Relaxed structures from a DFT study of interstitial H at the coincidence interface of B20 CoSi(001) with N-terminated TiN(111)

They can include metastable forms and reference structures, such as a clean host or a free molecule. Learned potentials proposed many of the starting structures, and made any amorphous part.

A periodic cell (Co72HN60Si72Ti45), relaxed in r2SCAN with the first 54 atoms held:
250
Lattice="8.7644 0 0 -4.3822 13.1466 0 0.7467 -0.1852 22.2947" pbc="T T T"
Ti 0.09 1.75 17.892
Ti 5.977 6.956 17.897
Ti 0.124 12.297 17.925
Ti 6.015 1.684 18.019
Ti 1.597 4.384 18.033
Ti 4.493 4.379 17.973
Ti 3.064 6.923 18.027
Ti 3.074 1.722 18.06
Ti 7.395 4.309 18.058
Ti 0.034 7.047 18.051
Ti 1.582 9.596 18.06
Ti 4.477 9.56 18.067
Ti -1.312 9.662 18.142
Ti -2.784 12.291 18.069
Ti 3.059 12.15 18.187
N 5.948 5.239 18.941
N 3.077 0.031 19.008
N 5.958 -0.015 18.958
N 1.532 2.603 18.969
N 4.574 2.638 19.04
N 7.462 2.602 19.043
N 3.011 5.203 19.038
N 0.084 5.272 19.012
N 8.906 0.105 19.114
N 4.559 7.703 19.064
N -1.406 7.953 19.092
N 0.186 10.664 19.104
N 1.567 7.877 19.211
N 3.033 10.432 19.178
N -2.846 10.471 19.238
Co 2.188 0.262 20.638
Si 5.327 7.133 20.629
Co -2.133 9.058 20.647
Co 2.132 9.245 20.639
Co 6.234 0.248 20.744
Si 5.294 2.733 20.652
Si 1.304 2.799 20.677
Si 0.887 11.247 20.675
Si -0.209 4.94 20.756
Co 2.172 4.979 20.778
Co 6.237 5.01 20.767
Si 1.281 7.085 20.806
Si -3.098 11.272 20.809
Si 8.546 0.301 20.894
Co 7.627 2.656 21.034
Co 3.392 11.308 21.538
Si 4.17 0.264 21.617
Si -0.113 9.065 21.648
Si 4.188 4.735 21.657
Co -0.956 6.961 21.7
Si 4.215 9.076 21.666
Co 3.294 2.582 21.787
Co 3.347 6.999 21.851
Co -1.056 11.274 21.852
Co 0.279 1.77 0.3
Co 4.828 1.877 0.506
Si 5.762 4.083 0.537
Si 1.233 4.107 0.638
Co 0.417 6.207 0.632
Co 4.815 10.55 0.625
Co 0.457 10.615 0.634
Si 1.322 12.826 0.611
Si -3.138 12.876 0.636
Co 4.826 6.25 0.672
Si 5.696 8.438 0.672
Si 1.287 8.499 0.715
Si 7.022 1.877 1.283
Si 2.682 1.852 1.485
Co -0.841 3.963 1.54
Co 3.589 4.004 1.545
Si -1.687 6.21 1.455
Si 2.667 10.682 1.467
Co 3.542 12.789 1.528
Si 2.692 6.245 1.554
Co -0.82 8.39 1.574
Co 3.568 8.42 1.596
Si -1.683 10.624 1.572
Co -0.822 12.792 1.556
Co 1.341 0.559 2.794
Co 5.744 0.566 2.769
Si 0.471 2.666 2.813
Si 4.895 2.675 2.808
Co 1.354 4.91 2.804
Co 5.756 4.906 2.782
Co 1.361 9.342 2.839
Co 5.738 9.319 2.841
Si 0.499 7.069 2.868
Si 4.894 7.066 2.866
Si 0.498 11.481 2.872
Si 4.866 11.469 2.861
Si 7.867 0.513 3.646
Si 3.504 0.501 3.68
Co 2.625 2.718 3.695
Co 7.009 2.716 3.695
Si -0.874 4.871 3.651
Si 3.515 4.868 3.665
Co -1.739 7.122 3.716
Co 2.636 7.128 3.73
Si -0.872 9.272 3.707
Si 3.497 9.292 3.701
Co 2.635 11.523 3.727
Co -1.748 11.514 3.751
Co 0.447 1.814 4.975
Co 4.837 1.813 4.981
Si 5.701 4.042 5.009
Si 1.322 4.058 5.01
Co 0.462 6.211 4.989
Co 4.839 6.201 4.979
Si 5.716 8.462 5.049
Co 0.444 10.617 5.015
Co 4.818 10.61 5.022
Si 1.326 8.47 5.057
Si -3.075 12.826 5.05
Si 1.309 12.824 5.069
Si 2.7 1.853 5.849
Si -1.667 6.265 5.826
Si 2.707 6.262 5.846
Si 7.068 1.859 5.853
Co -0.821 4.006 5.864
Co 3.565 3.989 5.875
Co -0.799 8.431 5.925
Co 3.559 8.424 5.909
Si -1.667 10.658 5.91
Si 2.674 10.671 5.897
Co 3.539 12.773 5.929
Co -0.816 12.768 5.95
Co 1.406 4.932 7.142
Co 5.79 4.907 7.118
Co 1.387 0.538 7.17
Co 5.755 0.541 7.192
Si 4.885 2.65 7.247
Si 0.531 2.702 7.154
Si 0.558 7.133 7.235
Si 4.904 7.086 7.16
Co 5.799 9.329 7.17
Co 1.38 9.375 7.172
Si 4.882 11.478 7.241
Si 0.475 11.461 7.434
Si 3.519 4.836 8.011
Si -0.815 4.887 7.987
Co -1.697 7.12 7.996
Si 3.534 0.501 8.116
Si 7.838 0.458 8.094
Co 2.678 2.717 8.088
Co 7.044 2.781 8.093
Co 2.661 7.113 8.079
Si 3.455 9.225 8.082
Si -0.775 9.283 8.168
Co -1.727 11.462 8.201
Co 2.497 11.553 8.426
Co 0.419 1.874 9.181
Co 4.875 6.145 9.177
Co 4.771 10.56 9.239
Si 5.703 4.05 9.34
Co 0.552 6.185 9.283
Si 1.372 4.074 9.383
Si 5.686 8.421 9.361
Si -3.119 12.882 9.407
Co 4.873 1.824 9.463
Si -1.722 6.121 10.046
Co 0.357 10.508 9.997
Si 1.258 12.841 10.146
Si 7.141 1.88 10.226
Si 2.789 6.058 10.229
Co -1.002 8.209 10.238
Co 3.667 8.159 10.242
Si 1.306 8.192 10.288
Co -1.062 12.886 10.286
Si 2.363 1.897 10.365
Co 3.608 3.883 10.372
Co -0.659 4.138 10.401
Si 2.782 10.334 10.351
Si -1.993 10.437 10.375
Co 3.663 12.88 10.382
H 5.349 5.169 11.229
N 7.367 2.655 11.811
N 3.037 5.257 11.832
N 1.634 2.466 11.935
N 4.484 2.701 11.884
N 1.595 13.025 11.932
N 8.916 -0.051 12.02
N 0.065 5.158 11.96
N 1.527 7.849 12.037
N 4.446 7.907 12.006
N -2.74 10.49 11.983
N 0.159 10.528 11.986
N 3.027 -0.002 12.072
N 5.913 5.316 12.076
N -1.375 7.878 12.059
N 2.99 10.526 12.063
Ti 4.51 0.96 12.874
Ti 0.149 3.458 12.899
Ti 7.44 0.83 12.954
Ti 3.042 3.515 12.971
Ti 1.491 6.088 13.013
Ti -1.347 6.151 13.027
Ti 0.071 8.81 12.956
Ti 3.037 8.754 12.998
Ti -1.296 11.436 12.995
Ti 4.529 11.407 12.988
Ti 1.576 0.823 13.109
Ti 5.933 3.491 13.076
Ti 4.455 6.234 13.097
Ti 5.932 8.743 13.055
Ti 1.551 11.376 13.138
N 5.951 1.731 14.237
N 0.097 1.725 14.283
N 3.063 1.743 14.286
N 1.559 4.336 14.256
N 7.418 4.349 14.265
N 4.466 4.382 14.284
N 0.101 6.983 14.315
N 2.985 7.002 14.313
N 5.944 7.019 14.313
N -1.34 9.637 14.339
N 4.487 9.635 14.327
N -2.807 12.223 14.33
N 0.116 12.252 14.337
N 3.054 12.253 14.306
N 1.557 9.616 14.356
Ti 3.046 -0.014 15.511
Ti 5.977 0.038 15.477
Ti 1.573 2.61 15.487
Ti 4.498 2.611 15.488
Ti 7.415 2.631 15.455
Ti 0.088 5.205 15.526
Ti 3.022 5.236 15.492
Ti 5.943 5.265 15.493
Ti -1.344 7.887 15.519
Ti 1.573 7.877 15.535
Ti 4.463 7.881 15.55
Ti 8.864 -0.059 15.56
Ti -2.803 10.496 15.565
Ti 0.101 10.484 15.564
Ti 3.05 10.493 15.582
N 1.59 0.856 16.732
N 4.503 0.898 16.714
N 7.422 0.856 16.699
N 0.105 3.497 16.69
N 3.025 3.487 16.709
N 5.966 3.487 16.683
N -1.327 6.125 16.71
N 1.55 6.123 16.737
N 4.472 6.101 16.714
N 1.606 11.379 16.747
N 3.02 8.728 16.803
N 0.1 8.777 16.791
N 5.962 8.772 16.762
N -1.359 11.384 16.766
N 4.496 11.363 16.817

A periodic cell (Co72HN60Si72Ti45), relaxed in r2SCAN with the first 54 atoms held:
250
Lattice="8.7644 0 0 -4.3822 13.1466 0 0.7467 -0.1852 22.2947" pbc="T T T"
Ti 0.09 1.75 17.892
Ti 5.977 6.956 17.897
Ti 0.124 12.297 17.925
Ti 6.015 1.684 18.019
Ti 1.597 4.384 18.033
Ti 4.493 4.379 17.973
Ti 3.064 6.923 18.027
Ti 3.074 1.722 18.06
Ti 7.395 4.309 18.058
Ti 0.034 7.047 18.051
Ti 1.582 9.596 18.06
Ti 4.477 9.56 18.067
Ti -1.312 9.662 18.142
Ti -2.784 12.291 18.069
Ti 3.059 12.15 18.187
N 5.948 5.239 18.941
N 3.077 0.031 19.008
N 5.958 -0.015 18.958
N 1.532 2.603 18.969
N 4.574 2.638 19.04
N 7.462 2.602 19.043
N 3.011 5.203 19.038
N 0.084 5.272 19.012
N 8.906 0.105 19.114
N 4.559 7.703 19.064
N -1.406 7.953 19.092
N 0.186 10.664 19.104
N 1.567 7.877 19.211
N 3.033 10.432 19.178
N -2.846 10.471 19.238
Co 2.188 0.262 20.638
Si 5.327 7.133 20.629
Co -2.133 9.058 20.647
Co 2.132 9.245 20.639
Co 6.234 0.248 20.744
Si 5.294 2.733 20.652
Si 1.304 2.799 20.677
Si 0.887 11.247 20.675
Si -0.209 4.94 20.756
Co 2.172 4.979 20.778
Co 6.237 5.01 20.767
Si 1.281 7.085 20.806
Si -3.098 11.272 20.809
Si 8.546 0.301 20.894
Co 7.627 2.656 21.034
Co 3.392 11.308 21.538
Si 4.17 0.264 21.617
Si -0.113 9.065 21.648
Si 4.188 4.735 21.657
Co -0.956 6.961 21.7
Si 4.215 9.076 21.666
Co 3.294 2.582 21.787
Co 3.347 6.999 21.851
Co -1.056 11.274 21.852
Co 0.274 1.769 0.302
Co 4.821 1.875 0.51
Si 5.754 4.081 0.539
Si 1.226 4.104 0.639
Co 0.41 6.205 0.633
Co 4.81 10.549 0.627
Co 0.451 10.612 0.638
Si 1.314 12.822 0.612
Si -3.145 12.872 0.636
Co 4.818 6.248 0.675
Si 5.69 8.434 0.674
Si 1.281 8.495 0.719
Si 7.013 1.873 1.286
Si 2.671 1.848 1.485
Co -0.852 3.961 1.541
Co 3.58 4.002 1.546
Si -1.697 6.207 1.457
Si 2.657 10.676 1.47
Co 3.533 12.783 1.528
Si 2.681 6.243 1.556
Co -0.829 8.386 1.576
Co 3.558 8.418 1.599
Si -1.693 10.618 1.574
Co -0.831 12.786 1.558
Co 1.327 0.553 2.794
Co 5.729 0.559 2.771
Si 0.456 2.661 2.812
Si 4.88 2.67 2.81
Co 1.336 4.907 2.805
Co 5.741 4.903 2.784
Co 1.344 9.335 2.846
Co 5.723 9.314 2.846
Si 0.481 7.063 2.875
Si 4.878 7.061 2.871
Si 0.482 11.472 2.88
Si 4.85 11.461 2.866
Si 7.849 0.505 3.646
Si 3.487 0.492 3.68
Co 2.606 2.714 3.694
Co 6.992 2.712 3.698
Si -0.892 4.865 3.657
Si 3.496 4.864 3.664
Co -1.758 7.114 3.725
Co 2.615 7.123 3.736
Si -0.89 9.262 3.715
Si 3.478 9.284 3.708
Co 2.618 11.514 3.733
Co -1.764 11.502 3.757
Co 0.423 1.808 4.971
Co 4.819 1.802 4.982
Si 5.681 4.037 5.01
Si 1.294 4.054 5.011
Co 0.432 6.206 4.999
Co 4.812 6.194 4.984
Co 0.423 10.605 5.029
Co 4.798 10.6 5.031
Si -3.097 12.817 5.046
Si 1.297 8.457 5.073
Si 5.689 8.45 5.055
Si 1.289 12.812 5.074
Si 2.678 1.846 5.841
Si -1.694 6.256 5.845
Si 7.046 1.852 5.855
Co -0.848 4.006 5.878
Co 3.541 3.983 5.868
Si 2.675 6.256 5.852
Co -0.832 8.411 5.941
Co 3.529 8.414 5.919
Si -1.692 10.641 5.922
Si 2.648 10.655 5.907
Co -0.842 12.754 5.949
Co 3.518 12.759 5.93
Si 0.505 2.703 7.143
Co 1.369 4.932 7.146
Co 5.756 4.901 7.122
Co 1.363 0.535 7.158
Co 5.732 0.525 7.202
Si 4.864 2.647 7.236
Si 4.872 7.07 7.165
Co 5.77 9.307 7.183
Co 1.344 9.357 7.196
Si 4.867 11.467 7.246
Si 0.501 7.109 7.269
Si 0.448 11.441 7.426
Si 3.481 4.823 7.998
Si -0.876 4.886 8.049
Co -1.75 7.062 8.043
Si 3.509 0.509 8.093
Si 7.833 0.451 8.08
Co 2.653 2.717 8.069
Co 7.015 2.773 8.083
Co 2.609 7.107 8.093
Si 3.42 9.21 8.092
Si -0.826 9.22 8.181
Co -1.751 11.436 8.227
Co 2.464 11.561 8.458
Co 0.407 1.873 9.16
Co 4.795 6.123 9.171
Co 4.744 10.542 9.239
Co 0.502 6.166 9.321
Co 4.866 1.851 9.441
Si 1.348 4.069 9.373
Si 5.672 4.054 9.352
Si 5.624 8.36 9.36
Si -3.112 12.892 9.395
Co 0.298 10.331 10.005
Si 1.362 13.006 10.131
Si 7.17 1.909 10.216
Si 2.736 6.034 10.227
H 0.128 11.92 10.245
Co -1.095 8.084 10.262
Co 3.62 8.141 10.256
Si 1.241 8.155 10.288
Co -1.066 12.994 10.27
Si 2.326 1.927 10.361
Co 3.591 3.88 10.397
Co -0.668 4.089 10.385
Si 6.763 5.984 10.404
Si -2.051 10.314 10.375
Si 2.763 10.321 10.357
Co 3.682 12.878 10.376
N 7.38 2.662 11.81
N 3.025 5.249 11.827
N 1.629 2.471 11.941
N 4.487 2.708 11.873
N 1.591 13.032 11.932
N 8.917 -0.049 12.02
N 0.057 5.172 11.951
N 6.015 5.421 11.973
N 1.539 7.844 12.028
N 4.467 7.928 11.993
N -2.732 10.489 11.987
N 0.155 10.491 12.011
N 3.038 -0.028 12.087
N -1.35 7.88 12.098
N 2.984 10.519 12.063
Ti 4.505 0.973 12.851
Ti 0.15 3.481 12.896
Ti 7.444 0.847 12.959
Ti 3.039 3.513 12.982
Ti 5.932 3.563 12.982
Ti 1.513 6.086 13.013
Ti 4.518 6.205 12.984
Ti 3.052 8.738 13.012
Ti 0.093 8.81 12.988
Ti -1.3 11.421 13.034
Ti 4.523 11.41 12.979
Ti 1.583 0.824 13.101
Ti -1.315 6.166 13.126
Ti 5.952 8.742 13.06
Ti 1.546 11.385 13.125
N 5.956 1.755 14.216
N 4.491 4.405 14.238
N 0.102 1.726 14.281
N 3.071 1.747 14.278
N 1.567 4.339 14.255
N 7.429 4.35 14.267
N 0.135 6.991 14.341
N 3.014 6.997 14.291
N 5.947 7.024 14.319
N 4.493 9.636 14.329
N -2.808 12.224 14.332
N 0.125 12.255 14.338
N 3.054 12.255 14.303
N -1.336 9.638 14.353
N 1.569 9.619 14.365
Ti 7.419 2.64 15.444
Ti 3.055 -0.004 15.508
Ti 5.98 0.029 15.478
Ti 1.579 2.612 15.486
Ti 4.513 2.618 15.47
Ti 0.114 5.209 15.54
Ti 3.044 5.248 15.47
Ti 5.948 5.265 15.485
Ti -1.329 7.901 15.54
Ti 1.574 7.875 15.543
Ti 4.471 7.871 15.539
Ti 8.869 -0.06 15.557
Ti -2.803 10.496 15.57
Ti 0.112 10.487 15.573
Ti 3.055 10.495 15.582
N 1.593 0.86 16.73
N 4.507 0.905 16.71
N 7.423 0.864 16.692
N 0.109 3.497 16.69
N 3.033 3.49 16.701
N 5.97 3.491 16.677
N -1.323 6.124 16.712
N 1.562 6.123 16.739
N 4.478 6.101 16.71
N 1.611 11.386 16.748
N 3.031 8.728 16.8
N 0.109 8.779 16.799
N 5.965 8.772 16.765
N -1.357 11.387 16.766
N 4.498 11.364 16.818

A periodic cell (Co72HN60Si72Ti45), relaxed in r2SCAN with the first 54 atoms held:
250
Lattice="8.7644 0 0 -4.3822 13.1466 0 0.7467 -0.1852 22.2947" pbc="T T T"
Ti 0.09 1.75 17.892
Ti 5.977 6.956 17.897
Ti 0.124 12.297 17.925
Ti 6.015 1.684 18.019
Ti 1.597 4.384 18.033
Ti 4.493 4.379 17.973
Ti 3.064 6.923 18.027
Ti 3.074 1.722 18.06
Ti 7.395 4.309 18.058
Ti 0.034 7.047 18.051
Ti 1.582 9.596 18.06
Ti 4.477 9.56 18.067
Ti -1.312 9.662 18.142
Ti -2.784 12.291 18.069
Ti 3.059 12.15 18.187
N 5.948 5.239 18.941
N 3.077 0.031 19.008
N 5.958 -0.015 18.958
N 1.532 2.603 18.969
N 4.574 2.638 19.04
N 7.462 2.602 19.043
N 3.011 5.203 19.038
N 0.084 5.272 19.012
N 8.906 0.105 19.114
N 4.559 7.703 19.064
N -1.406 7.953 19.092
N 0.186 10.664 19.104
N 1.567 7.877 19.211
N 3.033 10.432 19.178
N -2.846 10.471 19.238
Co 2.188 0.262 20.638
Si 5.327 7.133 20.629
Co -2.133 9.058 20.647
Co 2.132 9.245 20.639
Co 6.234 0.248 20.744
Si 5.294 2.733 20.652
Si 1.304 2.799 20.677
Si 0.887 11.247 20.675
Si -0.209 4.94 20.756
Co 2.172 4.979 20.778
Co 6.237 5.01 20.767
Si 1.281 7.085 20.806
Si -3.098 11.272 20.809
Si 8.546 0.301 20.894
Co 7.627 2.656 21.034
Co 3.392 11.308 21.538
Si 4.17 0.264 21.617
Si -0.113 9.065 21.648
Si 4.188 4.735 21.657
Co -0.956 6.961 21.7
Si 4.215 9.076 21.666
Co 3.294 2.582 21.787
Co 3.347 6.999 21.851
Co -1.056 11.274 21.852
Co 0.273 1.768 0.302
Co 4.82 1.873 0.511
Si 5.753 4.078 0.54
Si 1.225 4.101 0.641
Co 0.409 6.202 0.634
Co 4.81 10.547 0.627
Co 0.451 10.61 0.638
Si 1.314 12.821 0.612
Si -3.145 12.871 0.637
Co 4.818 6.245 0.676
Si 5.689 8.431 0.674
Si 1.28 8.492 0.72
Si 7.013 1.869 1.288
Si 2.67 1.846 1.486
Co -0.852 3.956 1.544
Co 3.579 3.998 1.547
Si -1.698 6.202 1.458
Si 2.657 10.673 1.47
Co 3.533 12.781 1.528
Si 2.68 6.238 1.557
Co -0.829 8.381 1.577
Co 3.558 8.413 1.599
Si -1.694 10.615 1.574
Co -0.832 12.783 1.558
Co 1.326 0.549 2.797
Co 5.729 0.555 2.772
Si 0.454 2.656 2.817
Si 4.879 2.665 2.814
Co 1.335 4.901 2.808
Co 5.74 4.897 2.787
Co 1.344 9.329 2.846
Co 5.723 9.309 2.845
Si 0.479 7.056 2.876
Si 4.877 7.055 2.873
Si 0.482 11.468 2.878
Si 4.851 11.457 2.865
Si 7.849 0.499 3.648
Si 3.486 0.487 3.682
Co 2.604 2.706 3.7
Co 6.992 2.705 3.703
Si -0.895 4.857 3.661
Si 3.494 4.855 3.668
Co -1.757 7.106 3.728
Co 2.614 7.114 3.738
Si -0.89 9.255 3.714
Si 3.477 9.276 3.707
Co 2.618 11.508 3.732
Co -1.764 11.498 3.756
Co 0.422 1.798 4.979
Co 4.814 1.796 4.985
Si 1.29 4.042 5.016
Si 5.678 4.028 5.017
Co 0.429 6.195 5.002
Co 4.812 6.185 4.986
Co 0.422 10.598 5.023
Co 4.796 10.593 5.026
Si 1.296 8.447 5.069
Si 5.69 8.443 5.051
Si -3.097 12.809 5.051
Si 1.287 12.807 5.072
Si 2.674 1.831 5.85
Si 7.042 1.842 5.86
Co -0.853 3.993 5.886
Co 3.538 3.968 5.874
Si -1.696 6.246 5.852
Si 2.673 6.241 5.854
Co -0.831 8.401 5.944
Co 3.53 8.403 5.915
Si -1.688 10.636 5.915
Si 2.647 10.648 5.902
Co 3.516 12.752 5.931
Co -0.839 12.747 5.954
Co 1.357 4.914 7.149
Co 5.749 4.889 7.134
Co 1.362 0.515 7.173
Co 5.728 0.519 7.198
Si 0.496 2.682 7.157
Si 4.875 7.069 7.163
Co 1.345 9.348 7.184
Co 5.774 9.311 7.17
Si 4.858 11.457 7.243
Si 4.852 2.626 7.255
Si 0.497 7.098 7.273
Si 0.448 11.434 7.438
Si 3.465 4.798 7.998
Si 7.812 0.428 8.096
Si 3.508 0.476 8.118
Co 2.645 2.686 8.088
Co 7.005 2.748 8.1
Si -0.882 4.868 8.054
Co -1.753 7.056 8.056
Co 2.608 7.09 8.086
Si 3.42 9.202 8.08
Si -0.804 9.229 8.19
Co -1.749 11.428 8.21
Co 2.469 11.53 8.434
Co 0.394 1.839 9.176
Co 4.804 6.09 9.163
Co 4.744 10.536 9.241
Co 0.492 6.156 9.328
Si 5.683 8.439 9.333
Si 1.326 4.039 9.373
Si 5.672 4.021 9.368
Si -3.143 12.852 9.413
Co 4.843 1.802 9.483
Co 0.33 10.461 10.004
Si 1.233 12.816 10.141
Si 7.119 1.844 10.221
Si 2.694 6.012 10.202
Co 3.648 8.149 10.216
Co -1.072 8.115 10.262
Si 1.256 8.171 10.294
Co -1.081 12.859 10.283
Si 2.34 1.871 10.354
Co 3.578 3.868 10.379
Co -0.691 4.053 10.378
Si 6.791 5.976 10.393
Si 2.755 10.317 10.36
Si -2.006 10.429 10.385
Co 3.64 12.858 10.395
H 4.561 6.819 10.471
N 7.377 2.648 11.795
N 3.03 5.265 11.81
N 1.638 2.466 11.924
N 4.491 2.699 11.852
N 0.05 5.172 11.946
N 1.601 13.022 11.922
N 8.917 -0.05 12.021
N 6.021 5.436 11.97
N 1.535 7.854 12.039
N 4.463 7.947 12.04
N -2.738 10.494 11.991
N 0.164 10.531 11.993
N 3.036 0 12.072
N -1.354 7.888 12.094
N 2.987 10.513 12.067
Ti 4.516 0.976 12.857
Ti 0.15 3.478 12.88
Ti 7.441 0.844 12.952
Ti 3.039 3.517 12.972
Ti 5.935 3.567 12.97
Ti 1.515 6.091 13.006
Ti 4.524 6.196 13.021
Ti 3.049 8.74 13.024
Ti 0.087 8.824 12.966
Ti -1.291 11.444 13.001
Ti 4.527 11.41 12.987
Ti 1.579 0.83 13.103
Ti -1.312 6.17 13.127
Ti 5.954 8.753 13.063
Ti 1.557 11.384 13.142
N 5.96 1.76 14.213
N 1.567 4.341 14.246
N 4.492 4.405 14.233
N 0.102 1.731 14.276
N 3.072 1.752 14.273
N 7.43 4.352 14.261
N 0.135 6.998 14.339
N 3.01 6.999 14.299
N 5.952 7.029 14.327
N -1.333 9.646 14.349
N 4.494 9.641 14.338
N -2.804 12.23 14.329
N 0.123 12.262 14.337
N 3.057 12.258 14.304
N 1.565 9.623 14.366
Ti 7.42 2.644 15.438
Ti 3.054 -0.002 15.506
Ti 5.981 0.034 15.48
Ti 1.581 2.616 15.482
Ti 4.513 2.628 15.462
Ti 0.115 5.209 15.536
Ti 3.042 5.247 15.47
Ti 5.949 5.264 15.484
Ti -1.33 7.901 15.537
Ti 1.57 7.88 15.541
Ti 4.472 7.876 15.545
Ti 8.867 -0.055 15.558
Ti -2.8 10.504 15.571
Ti 0.109 10.495 15.567
Ti 3.055 10.5 15.587
N 1.594 0.862 16.729
N 4.507 0.907 16.707
N 7.423 0.868 16.692
N 0.109 3.498 16.687
N 3.033 3.491 16.7
N 5.971 3.492 16.675
N -1.321 6.126 16.711
N 1.561 6.124 16.737
N 4.478 6.101 16.711
N 1.609 11.39 16.748
N 3.03 8.729 16.802
N 0.108 8.781 16.798
N 5.966 8.775 16.765
N -1.357 11.391 16.766
N 4.499 11.368 16.818
